Relaxed structures: Fd-3m Si(100) on R-3 BaSnF6(10-10)

4 cells of Si(100) on 1 of BaSnF6(10-10), with [01-1] along [0001]; the film is strained by −4.7% and −4.7% in the plane and +4.1% along its normal. The learned potential PET-MAD placed the film on the substrate, for up to three pairs of terminations. DFT then relaxed up to 6 Å on each side of the interface, with the rest of the substrate held and the rest of the film rigid, and the same atoms of each slab alone.

The interface (Ba9F54H8Si68Sn9), relaxed in r2SCAN+rVV10:
148
Lattice="7.3183 0 0 0 7.32 0 0 0 60.48" pbc="T T F"
F 4.751 7.032 7.544
F 0.139 1.068 7.899
F 0.073 5.905 8.619
Sn 6.116 0.057 8.92
Ba 2.408 7.28 9.129
F 4.872 1.552 9.399
F 7.182 3.288 9.725
F 2.455 4.726 9.949
F 4.919 6.193 10.026
F 7.251 0.455 10.522
F 2.405 2.183 10.6
Sn 1.196 3.681 11.086
Ba 4.909 3.658 11.165
F 0.045 5.209 11.574
F 2.436 6.918 11.793
F 4.852 1.095 12.174
F 0.043 2.609 12.294
F 2.478 4.051 12.551
F 4.881 5.833 12.878
Ba 7.302 0.028 13.243
Sn 3.655 0.002 13.301
F 2.428 1.502 13.678
F 4.867 3.245 13.908
F 0.012 4.747 14.296
F 2.428 6.233 14.397
F 4.891 0.415 14.785
F 0.012 2.158 15.015
Ba 2.439 3.66 15.403
Sn 6.099 3.66 15.403
F 4.867 5.162 15.791
F 7.307 6.905 16.021
F 2.451 1.087 16.409
F 4.867 2.573 16.51
F 0.012 4.075 16.898
F 2.451 5.818 17.128
Sn 1.22 0 17.516
Ba 4.879 0 17.516
F 7.307 1.502 17.904
F 2.428 3.245 18.135
F 4.891 4.747 18.523
F 7.307 6.233 18.623
F 2.451 0.415 19.011
F 4.891 2.158 19.241
Ba 0 3.66 19.629
Sn 3.659 3.66 19.629
F 2.428 5.162 20.017
F 4.867 6.905 20.248
F 0.012 1.087 20.636
F 2.428 2.573 20.736
F 4.891 4.075 21.124
F 7.317 5.82 21.365
Sn 6.097 0.008 21.726
Ba 2.447 7.288 21.794
F 4.881 1.5 22.153
F 7.305 3.253 22.462
F 2.426 4.705 22.788
F 4.881 6.249 22.847
F 0.009 0.398 23.225
F 2.368 2.051 23.495
Sn 1.243 3.61 23.95
Ba 4.871 3.708 23.889
F 0.038 5.122 24.378
F 2.506 6.747 24.77
F 4.714 1.24 24.979
F 7.295 2.576 25.075
F 2.556 3.945 25.348
F 4.966 5.874 25.572
Ba 7.298 0.002 25.887
Sn 3.755 0.006 26.204
F 2.189 1.02 26.765
F 5.196 0.468 27.435
F 3.178 5.928 27.602
Si 3.542 2.905 28.775
Si 7.158 5.5 28.805
Si 3.435 5.224 29.266
Si 7.182 3.285 29.573
Si 1.829 2.39 30.294
Si 5.211 2.436 30.349
Si 5.378 5.962 30.281
Si 1.545 5.925 30.372
Si 1.65 0.523 31.685
Si 5.309 0.522 31.668
Si 5.294 4.226 31.839
Si 1.624 4.151 31.854
Si 3.483 0.506 33.131
Si 7.132 0.528 33.13
Si 3.466 4.173 33.225
Si 7.114 4.175 33.232
Si 3.471 2.346 34.593
Si 7.131 2.346 34.593
Si 3.471 6.006 34.593
Si 7.131 6.006 34.593
Si 1.642 2.346 36.006
Si 5.301 2.346 36.006
Si 1.642 6.006 36.006
Si 5.301 6.006 36.006
Si 1.642 0.516 37.419
Si 5.301 0.516 37.419
Si 1.642 4.176 37.419
Si 5.301 4.176 37.419
Si 3.471 0.516 38.832
Si 7.131 0.516 38.832
Si 3.471 4.176 38.832
Si 7.131 4.176 38.832
Si 3.471 2.346 40.245
Si 7.131 2.346 40.245
Si 3.471 6.006 40.245
Si 7.131 6.006 40.245
Si 1.642 2.346 41.658
Si 5.301 2.346 41.658
Si 1.642 6.006 41.658
Si 5.301 6.006 41.658
Si 1.642 0.516 43.071
Si 5.301 0.516 43.071
Si 1.642 4.176 43.071
Si 5.301 4.176 43.071
Si 3.471 0.516 44.483
Si 7.131 0.516 44.483
Si 3.471 4.176 44.483
Si 7.131 4.176 44.483
Si 3.471 2.346 45.897
Si 7.131 2.346 45.897
Si 3.471 6.006 45.897
Si 7.131 6.006 45.897
Si 1.642 2.347 47.305
Si 5.301 2.347 47.305
Si 1.642 6.007 47.305
Si 5.301 6.007 47.305
Si 1.674 0.517 48.713
Si 5.333 0.517 48.713
Si 1.674 4.178 48.713
Si 5.333 4.178 48.713
Si 3.506 0.522 50.119
Si 7.165 0.522 50.119
Si 3.506 4.182 50.119
Si 7.165 4.182 50.119
Si 3.171 2.351 51.467
Si 6.83 2.351 51.467
Si 3.171 6.011 51.467
Si 6.83 6.011 51.467
H 1.693 2.353 51.631
H 5.352 2.353 51.631
H 1.693 6.013 51.631
H 5.352 6.013 51.631
H 3.647 2.35 52.87
H 7.306 2.35 52.87
H 3.647 6.01 52.87
H 7.306 6.01 52.87

The strained slab of Fd-3m Si(100) alone (H8Si68), relaxed in r2SCAN+rVV10:
76
Lattice="7.3183 0 0 0 7.32 0 0 0 38.4" pbc="T T F"
Si 3.462 2.83 7.138
Si 7.121 5.533 7.137
Si 7.121 3.333 7.962
Si 3.462 5.03 7.963
Si 1.758 2.412 8.717
Si 5.166 2.412 8.717
Si 1.506 5.952 8.717
Si 5.417 5.952 8.716
Si 1.632 0.522 10.082
Si 5.291 0.522 10.082
Si 1.632 4.182 10.257
Si 5.291 4.182 10.256
Si 3.461 0.51 11.537
Si 7.12 0.533 11.537
Si 3.461 4.181 11.64
Si 7.12 4.183 11.64
Si 3.46 2.352 13.002
Si 7.119 2.352 13.002
Si 3.46 6.012 13.002
Si 7.119 6.012 13.002
Si 1.631 2.352 14.415
Si 5.29 2.352 14.415
Si 1.631 6.012 14.415
Si 5.29 6.012 14.415
Si 1.631 0.522 15.827
Si 5.29 0.522 15.827
Si 1.631 4.182 15.827
Si 5.29 4.182 15.827
Si 3.46 0.522 17.24
Si 7.119 0.522 17.24
Si 3.46 4.182 17.24
Si 7.119 4.182 17.24
Si 3.46 2.352 18.653
Si 7.119 2.352 18.653
Si 3.46 6.012 18.653
Si 7.119 6.012 18.653
Si 1.631 2.352 20.066
Si 5.29 2.352 20.066
Si 1.631 6.012 20.066
Si 5.29 6.012 20.066
Si 1.631 0.522 21.479
Si 5.29 0.522 21.479
Si 1.631 4.182 21.479
Si 5.29 4.182 21.479
Si 3.46 0.522 22.892
Si 7.119 0.522 22.892
Si 3.46 4.182 22.892
Si 7.119 4.182 22.892
Si 3.46 2.352 24.305
Si 7.119 2.352 24.305
Si 3.46 6.012 24.305
Si 7.119 6.012 24.305
Si 1.631 2.353 25.714
Si 5.29 2.353 25.714
Si 1.631 6.013 25.714
Si 5.29 6.013 25.714
Si 1.662 0.524 27.122
Si 5.322 0.524 27.122
Si 1.662 4.184 27.122
Si 5.322 4.184 27.122
Si 3.495 0.528 28.528
Si 7.154 0.528 28.528
Si 3.495 4.188 28.528
Si 7.154 4.188 28.528
Si 3.159 2.357 29.875
Si 6.819 2.357 29.875
Si 3.159 6.017 29.875
Si 6.819 6.017 29.875
H 1.681 2.359 30.039
H 5.34 2.359 30.039
H 1.681 6.019 30.039
H 5.34 6.019 30.039
H 3.635 2.356 31.278
H 7.294 2.356 31.278
H 3.635 6.016 31.278
H 7.294 6.016 31.278
